Relaxed surfaces of CsSbTi2O6 (P-3)

Miller indices refer to the conventional cell with roughly a = 5.2 Å, c = 14.7 Å. A slab's termination, or an adsorbate's site, needn't be the most stable one. Unless it was free, the lattice is the bulk crystal's, which may come from another functional.

A (0001) slab (2 Cs, 12 O, 2 Sb and 4 Ti atoms), relaxed in r2SCAN:
20
Lattice="5.2307 0 0 -2.6153 4.5299 0 0 0 28.7888" pbc="T T F"
Cs 2.615 1.51 8.177
O 0.441 1.51 9.843
O -1.528 3.393 9.843
O 1.087 4.157 9.843
Ti 0 0 10.823
Ti 0 3.02 10.826
O 1.747 0.007 12.001
O 4.351 1.509 12.001
O 1.748 3.014 12.001
Sb 2.615 1.51 12.949
Sb 0 3.02 15.84
O 0.867 1.516 16.788
O -1.736 3.021 16.788
O 0.868 4.523 16.788
Ti 0 0 17.965
Ti 2.615 1.51 17.963
O 1.529 0.373 18.946
O 4.143 1.137 18.946
O 2.174 3.02 18.946
Cs 0 3.02 20.612

A (0001) slab (2 Cs, 12 O, 2 Sb and 4 Ti atoms), relaxed in r2SCAN:
20
Lattice="5.2307 0 0 -2.6153 4.5299 0 0 0 28.5282" pbc="T T F"
Sb 0 3.02 8.192
O 0.867 1.519 9.141
O -1.734 3.02 9.141
O 0.867 4.521 9.141
Ti 0 0 10.319
Ti 2.615 1.51 10.316
O 1.522 0.384 11.302
O 4.137 1.126 11.302
O 2.187 3.02 11.302
Cs 0 3.02 12.948
Cs 2.615 1.51 15.58
O 0.428 1.51 17.226
O -1.522 3.404 17.226
O 1.093 4.146 17.226
Ti 0 0 18.209
Ti 0 3.02 18.212
O 1.748 0.009 19.387
O 4.349 1.51 19.387
O 1.749 3.011 19.387
Sb 2.615 1.51 20.336
